Relaxed surfaces of Zr2ScN3 (P-3m1)

Miller indices refer to the conventional cell with roughly a = 3.2 Å, c = 7.9 Å. A slab's termination, or an adsorbate's site, needn't be the most stable one. Unless it was free, the lattice is the bulk crystal's, which may come from another functional.

A (10-12) slab (15 N, 5 Sc and 10 Zr atoms), relaxed in r2SCAN:
30
Lattice="3.2204 0 0 0 9.6718 0 0 0 24.1304" pbc="T T F"
N 0 3.259 7.436
N 0 6.444 7.542
N 0 9.668 7.508
Zr 1.61 1.629 7.611
Zr 1.61 4.856 7.617
Sc 1.61 8.058 7.599
Zr 0 0.014 9.797
N 1.61 1.615 9.762
Zr 0 3.219 9.797
N 1.61 4.87 9.759
Sc 0 6.47 9.823
N 1.61 8.054 9.773
Zr 1.61 1.638 12.026
N 0 6.435 12.039
N 0 0.011 12.065
N 0 3.258 12.091
Sc 1.61 4.847 12.065
Zr 1.61 8.055 12.105
Zr 0 0.007 14.333
Sc 0 3.223 14.307
Zr 0 6.474 14.333
N 1.61 1.639 14.357
N 1.61 4.823 14.372
N 1.61 8.078 14.368
Sc 1.61 1.635 16.531
Zr 1.61 4.837 16.514
Zr 1.61 8.064 16.52
N 0 0.025 16.623
N 0 3.249 16.588
N 0 6.434 16.695

A (10-13) slab (36 N, 12 Sc and 24 Zr atoms), relaxed in r2SCAN:
72
Lattice="6.4408 0 0 1.6102 11.508 0 0 0 26.4892" pbc="T T F"
Sc 6.43 0.395 7.541
N 1.485 1.736 7.869
N 4.949 1.748 7.861
Zr 3.219 3.136 8.222
Zr 6.44 3.307 8.293
N 1.634 4.812 8.41
N 4.806 4.813 8.413
Zr 3.217 6.306 8.901
Zr 6.446 6.346 8.919
N 4.833 7.887 9.146
N 1.605 7.862 9.16
Sc 3.239 9.399 9.487
Sc 6.417 9.409 9.479
N 1.609 11.041 9.556
N 4.827 10.987 9.799
Zr 1.652 1.072 9.989
Zr 4.792 1.064 10.012
N 3.223 2.7 10.319
N 6.445 2.71 10.354
Zr 1.614 4.299 10.714
Zr 4.826 4.299 10.714
N 3.221 5.904 11.015
N 6.438 5.908 11.025
Sc 1.612 7.462 11.383
Sc 4.829 7.454 11.389
N 3.217 9.019 11.638
N 6.444 9.025 11.64
Zr 1.611 10.632 11.936
Zr 4.828 10.606 12.008
N 1.605 0.673 12.28
N 4.833 0.687 12.262
Zr 3.215 2.255 12.545
Zr 6.445 2.278 12.577
N 1.611 3.847 12.945
N 4.831 3.849 12.942
Sc 3.221 5.419 13.24
Sc 6.441 5.431 13.249
N 1.61 7.003 13.544
N 4.83 7.001 13.547
Zr 3.216 8.572 13.912
Zr 6.446 8.595 13.944
N 1.615 10.176 14.209
N 4.828 10.163 14.227
Zr 4.833 0.244 14.481
Zr 1.61 0.218 14.553
N 3.217 1.825 14.85
N 6.445 1.831 14.851
Sc 1.609 3.388 15.106
Sc 4.832 3.396 15.1
N 3.223 4.942 15.464
N 6.44 4.946 15.474
Zr 1.606 6.551 15.775
Zr 4.835 6.551 15.775
N 3.216 8.14 16.135
N 6.439 8.15 16.17
Zr 1.568 9.778 16.501
Zr 4.869 9.786 16.477
N 6.444 11.371 16.69
N 3.221 11.317 16.933
Sc 3.244 1.441 17.01
Sc 6.422 1.451 17.002
N 1.615 2.987 17.329
N 4.828 2.963 17.343
Zr 3.215 4.504 17.57
Zr 6.444 4.544 17.589
N 1.587 6.038 18.079
N 4.855 6.037 18.076
Zr 3.222 7.543 18.196
Zr 6.442 7.714 18.267
N 1.736 9.114 18.621
N 4.712 9.102 18.628
Sc 3.231 10.455 18.948

A (10-13) slab (18 N, 6 Sc and 12 Zr atoms), relaxed in r2SCAN with the first 14 atoms held:
36
Lattice="3.2204 0 0 1.6102 11.508 0 0 0 26.1806" pbc="T T F"
N 3.22 5.883 11.021
Sc 1.61 7.453 11.33
N 3.22 9.023 11.638
Zr 1.61 10.609 11.964
N 1.61 0.685 12.287
Zr 3.22 2.269 12.611
N 1.61 3.855 12.936
Sc 3.22 5.425 13.245
N 1.61 6.995 13.553
Zr 3.22 8.581 13.879
N 1.61 10.165 14.202
Zr 1.61 0.241 14.526
N 3.22 1.827 14.851
Sc 1.61 3.397 15.159
Sc 3.22 0.203 7.607
N 1.61 1.609 7.822
Zr 3.22 3.217 8.273
N 1.61 4.796 8.391
Zr 3.22 6.286 8.885
N 1.61 7.845 9.149
Sc 3.22 9.38 9.419
N 1.61 11.038 9.652
Zr 1.61 1.108 10.081
N 3.22 2.707 10.387
Zr 1.61 4.285 10.704
N 3.22 4.94 15.491
Zr 1.61 6.542 15.768
N 3.22 8.159 16.178
Zr 1.61 9.793 16.637
N 3.22 11.37 16.721
Sc 3.22 1.421 16.998
N 1.61 2.95 17.373
Zr 3.22 4.494 17.595
N 1.61 5.984 18.05
Zr 3.22 7.663 18.293
N 1.61 8.941 18.518

A (10-11) slab (30 N, 10 Sc and 20 Zr atoms), relaxed in r2SCAN:
60
Lattice="6.4408 0 0 1.6102 8.3791 0 0 0 28.1495" pbc="T T F"
Sc 1.611 8.051 7.63
N 3.099 6.706 8.048
N 6.561 6.709 8.044
Zr 4.838 5.406 8.446
Zr 1.607 5.219 8.559
N 3.246 3.726 8.766
N 6.406 3.777 8.81
Zr 1.632 2.212 9.303
Zr 4.813 2.259 9.273
N 6.442 0.572 9.594
N 3.217 0.695 9.763
Sc 3.253 7.511 10.117
Sc 6.406 7.518 10.112
N 4.832 5.936 10.518
N 1.606 5.899 10.585
Zr 3.229 4.337 11.046
Zr 6.431 4.346 11.045
N 1.605 2.782 11.414
N 4.836 2.779 11.402
Zr 6.439 1.235 11.846
Zr 3.224 1.261 11.889
N 3.224 8.074 12.328
N 6.437 8.078 12.331
Sc 1.611 6.515 12.757
Sc 4.83 6.527 12.759
N 3.219 5.002 13.229
N 6.441 5.001 13.22
Zr 1.614 3.43 13.618
Zr 4.825 3.43 13.614
N 3.22 1.864 14.091
N 6.441 1.874 14.058
Zr 1.607 0.308 14.532
Zr 4.836 0.308 14.535
N 1.611 7.115 14.92
N 4.831 7.115 14.929
Sc 3.22 5.602 15.393
Sc 6.442 5.59 15.39
N 1.607 4.043 15.822
N 4.834 4.039 15.819
Zr 3.222 2.502 16.303
Zr 6.438 2.476 16.26
N 1.615 0.955 16.736
N 4.825 0.958 16.747
Zr 1.602 7.78 17.104
Zr 4.84 7.771 17.104
N 3.225 6.217 17.564
N 6.44 6.181 17.631
Sc 1.577 4.606 18.033
Sc 4.865 4.598 18.037
N 6.444 3.043 18.386
N 3.219 3.165 18.556
Zr 1.589 1.526 18.847
Zr 4.849 1.478 18.877
N 4.865 8.34 19.339
N 6.415 0.012 19.384
Zr 3.224 6.897 19.59
Zr 6.434 6.711 19.703
N 1.731 5.411 20.102
N 4.71 5.408 20.105
Sc 3.219 4.066 20.519

A (10-14) slab (21 N, 7 Sc and 14 Zr atoms), relaxed in r2SCAN:
42
Lattice="3.2204 0 0 0 13.6704 0 0 0 26.8448" pbc="T T F"
N 0 13.226 7.698
Zr 1.61 0.779 8.095
N 0 2.406 8.614
Sc 0 9.175 8.708
N 1.61 10.541 9.143
Zr 1.61 3.804 9.275
Zr 0 12.142 9.474
N 0 5.267 9.741
N 1.61 0.01 10.121
Sc 1.61 6.742 10.219
N 0 8.34 10.68
Zr 0 1.505 10.781
N 1.61 3.07 11.269
Zr 1.61 9.85 11.306
N 0 11.396 11.757
Sc 0 4.572 11.894
N 1.61 6.083 12.344
Zr 1.61 12.916 12.31
N 0 0.77 12.897
Zr 0 7.596 12.873
Sc 1.61 2.291 13.422
N 1.61 9.126 13.422
N 0 3.811 13.948
Zr 0 10.657 13.972
Zr 1.61 5.336 14.535
N 1.61 12.17 14.501
Sc 0 0.01 14.951
N 0 6.856 15.088
Zr 1.61 8.403 15.539
N 1.61 1.512 15.575
Zr 0 3.077 16.064
N 0 9.912 16.165
Sc 1.61 11.511 16.625
N 1.61 4.572 16.723
N 0 12.986 17.104
Zr 0 6.111 17.371
Zr 1.61 0.778 17.57
N 1.61 7.712 17.702
Sc 0 9.077 18.136
N 0 2.175 18.23
Zr 1.61 3.803 18.75
N 0 5.026 19.146
